Relaxed crystal structures

Ba2PbZrO6 (P4/mbm), relaxed in r2SCAN:
{"group": "P4/mbm", "cell": {"a": 5.98, "c": 8.526}, "sites": [["Ba", "4f", 0, 0.5, 0.2553], ["Pb", "2a", 0, 0, 0], ["Zr", "2b", 0, 0, 0.5], ["O", "4e", 0, 0, 0.2555], ["O", "4g", 0.2009, 0.7009, 0], ["O", "4h", 0.2645, 0.7645, 0.5]]}

BaSbO3 (P-1), relaxed in r2SCAN:
{"group": "P-1", "cell": {"a": 8.451, "b": 8.523, "c": 8.632, "alpha": 90.07, "beta": 89, "gamma": 89.57}, "sites": [["Ba", "2i", -0.0031, 0.2547, 0.0113], ["Ba", "2i", 0.0035, 0.259, 0.4907], ["Ba", "2i", 0.4888, 0.2415, 0.008], ["Ba", "2i", 0.4989, 0.2438, 0.4875], ["Sb", "2i", 0.2408, 0.0046, 0.7399], ["Sb", "2i", 0.2439, 0.9859, 0.2674], ["Sb", "2i", 0.2552, 0.4891, 0.7353], ["Sb", "2i", 0.2591, 0.5106, 0.2594], ["O", "2i", 0.0037, 0.0173, 0.7022], ["O", "2i", 0.0263, 0.5202, 0.2451], ["O", "2i", 0.2035, 0.9997, 0.9629], ["O", "2i", 0.2333, 0.4906, 0.5009], ["O", "2i", 0.2351, 0.7737, 0.7221], ["O", "2i", 0.2479, 0.2437, 0.7423], ["O", "2i", 0.258, 0.2801, 0.2465], ["O", "2i", 0.2603, 0.7469, 0.2969], ["O", "2i", 0.2678, 0.0185, 0.4993], ["O", "2i", 0.2935, 0.5368, 0.038], ["O", "2i", 0.4737, 1.0028, 0.7578], ["O", "2i", 0.4963, 0.5101, 0.2965]]}

Ba2PbZrO6 (P4/nbm), relaxed in r2SCAN:
{"group": "P4/nbm", "origin": 2, "cell": {"a": 5.977, "c": 17.094}, "sites": [["Ba", "2c", 0.75, 0.25, 0], ["Ba", "2d", 0.75, 0.25, 0.5], ["Ba", "4h", 0.75, 0.25, 0.2445], ["Pb", "4g", 0.25, 0.25, 0.3722], ["Zr", "4g", 0.25, 0.25, 0.1224], ["O", "2a", 0.25, 0.25, 0], ["O", "2b", 0.25, 0.25, 0.5], ["O", "4g", 0.25, 0.25, 0.2447], ["O", "8m", 0.011, 0.989, 0.1219], ["O", "8m", 0.0498, 0.9502, 0.6285]]}

Ba4Pb3O10 (Cmce), relaxed in r2SCAN:
{"group": "Cmce", "cell": {"a": 6.072, "b": 30.26, "c": 6.143}, "sites": [["Pb", "4a", 0, 0, 0], ["Pb", "8f", 0, 0.141, -0.0007], ["Ba", "8f", 0, 0.4302, -0.0028], ["Ba", "8f", 0, 0.2965, -0.0095], ["O", "8e", 0.25, 0.0097, 0.25], ["O", "8f", 0, 0.0703, -0.0623], ["O", "8e", 0.25, 0.1323, 0.25], ["O", "8e", 0.25, 0.1481, 0.75], ["O", "8f", 0, 0.2116, 0.0425]]}

Ba2PbZrO6 (R32), relaxed in r2SCAN:
{"group": "R32", "cell": {"a": 6.004, "c": 29.315}, "sites": [["Ba", "3a", 0, 0, 0], ["Ba", "3b", 0, 0, 0.5], ["Ba", "6c", 0, 0, 0.2489], ["Zr", "6c", 0, 0, 0.3737], ["Pb", "6c", 0, 0, 0.1234], ["O", "9d", 0.5275, 0, 0], ["O", "9e", 0.5414, 0, 0.5], ["O", "18f", 0.53, 0.5362, 0.2517]]}
